Relaxed point defects in WSi (P4/nmm)

Each is one defect in a periodic cell, named by the atoms that it adds and removes. Nearby atoms may have rearranged, and its site needn't be the most stable one. Unless it was free, the lattice is the bulk crystal's, which may come from another functional.

As in place of one W atom (AsSi32W31), relaxed in r2SCAN:
64
Lattice="6.3363 6.3363 -5.5761 6.3363 -6.3363 -5.5761 -6.3363 -6.3363 -5.5761" pbc="T T T"
As 7.108 -5.548 -16.023
Si 3.949 -5.542 -13.265
W 2.386 -7.12 -11.988
W 2.386 -3.964 -11.988
W 5.548 -3.956 -12.02
W 0.796 -8.665 -10.3
W 0.796 -5.542 -10.314
W 3.976 -5.542 -10.314
W 0.796 -2.417 -10.3
W 3.992 -2.401 -10.325
W 7.133 -2.385 -10.314
W 4.011 0.794 -10.301
W 7.134 0.794 -10.314
W 10.259 0.794 -10.3
Si -0.862 -10.215 -9.059
Si 2.391 -7.114 -9.05
Si 2.391 -3.969 -9.051
Si -0.864 -0.869 -9.058
Si 2.455 -0.859 -9.064
Si -0.798 -7.113 -9.049
Si -0.798 -3.97 -9.049
Si 5.554 -3.963 -9.045
Si 5.561 -0.8 -9.05
Si 8.705 -0.8 -9.049
Si -2.396 -8.686 -7.66
Si 0.798 -8.694 -7.689
Si 0.797 -5.542 -7.662
Si -2.397 -2.399 -7.659
Si 0.798 -2.389 -7.689
Si 3.987 -2.395 -7.663
Si 3.981 0.795 -7.689
Si 7.132 0.795 -7.662
Si -2.367 -5.542 -7.645
Si 3.959 -5.542 -7.649
Si 7.132 -2.369 -7.647
Si 7.132 3.958 -7.648
Si 0.798 0.795 -7.535
W -3.956 -7.127 -6.408
W -0.781 -7.131 -6.411
W 2.376 -7.131 -6.411
W -3.957 -3.959 -6.407
W -0.781 -3.953 -6.411
W 2.376 -3.953 -6.412
W 5.545 -3.955 -6.413
W -0.789 -0.792 -6.443
W 2.383 -0.791 -6.444
W 5.543 -0.784 -6.412
W 2.383 2.38 -6.444
W 5.543 2.373 -6.411
W 0.797 -2.363 -4.738
W -2.344 -2.347 -4.749
W 3.937 -2.346 -4.748
W 0.796 0.794 -4.727
W 3.953 0.795 -4.737
W 3.937 3.934 -4.748
Si -3.884 -3.889 -3.489
Si -0.775 -3.947 -3.474
Si 2.369 -3.948 -3.474
Si -0.783 -0.785 -3.469
Si 2.374 -0.784 -3.467
Si 2.374 2.372 -3.467
Si -2.351 -2.353 -2.087
Si 0.795 0.794 -2.131
W -0.792 -0.794 -0.838

As in place of one Si atom (AsSi31W32), relaxed in r2SCAN:
64
Lattice="6.3363 6.3363 -5.5761 6.3363 -6.3363 -5.5761 -6.3363 -6.3363 -5.5761" pbc="T T T"
Si 3.94 -5.544 -13.246
W 2.376 -7.129 -11.987
W 2.376 -3.96 -11.987
W 5.542 -3.958 -11.999
W 0.792 -8.709 -10.313
W 0.792 -5.544 -10.316
W 3.966 -5.544 -10.314
W 0.792 -2.38 -10.313
W 3.969 -2.385 -10.318
W 7.128 -2.381 -10.314
W 0.792 0.792 -10.315
W 3.964 0.792 -10.313
W 7.128 0.792 -10.316
W 10.293 0.792 -10.313
Si -0.827 -10.262 -9.086
Si -0.795 -7.123 -9.061
Si 2.379 -7.123 -9.061
Si -0.795 -3.965 -9.061
Si 2.379 -3.965 -9.061
Si 5.545 -3.961 -9.052
Si -0.827 -0.827 -9.086
Si 2.411 -0.827 -9.086
Si 5.549 -0.795 -9.061
Si 8.708 -0.795 -9.061
Si -2.381 -8.707 -7.664
Si 0.792 -8.692 -7.67
Si -2.377 -5.544 -7.664
Si 0.792 -5.544 -7.666
Si 3.961 -5.544 -7.664
Si -2.381 -2.381 -7.664
Si 0.792 -2.397 -7.67
Si 3.966 -2.381 -7.664
Si 7.128 -2.377 -7.664
As 0.792 0.792 -7.657
Si 3.981 0.792 -7.67
Si 7.128 0.792 -7.666
Si 7.128 3.961 -7.664
W -3.961 -7.128 -6.409
W -0.792 -7.128 -6.411
W 2.376 -7.128 -6.411
W -3.961 -3.961 -6.409
W -0.792 -3.961 -6.411
W 2.376 -3.961 -6.411
W 5.545 -3.961 -6.409
W -0.794 -0.794 -6.423
W 2.378 -0.794 -6.423
W 5.545 -0.792 -6.411
W 2.378 2.378 -6.423
W 5.545 2.376 -6.411
W -2.368 -2.368 -4.742
W 0.792 -2.371 -4.738
W 3.952 -2.368 -4.742
W 0.792 0.792 -4.706
W 3.955 0.792 -4.738
W 3.952 3.952 -4.742
Si -0.787 -3.957 -3.485
Si 2.371 -3.957 -3.485
Si -3.925 -3.925 -3.51
Si -0.791 -0.791 -3.475
Si 2.375 -0.791 -3.475
Si 2.375 2.375 -3.475
Si -2.371 -2.371 -2.088
Si 0.792 0.792 -2.086
W -0.792 -0.792 -0.833
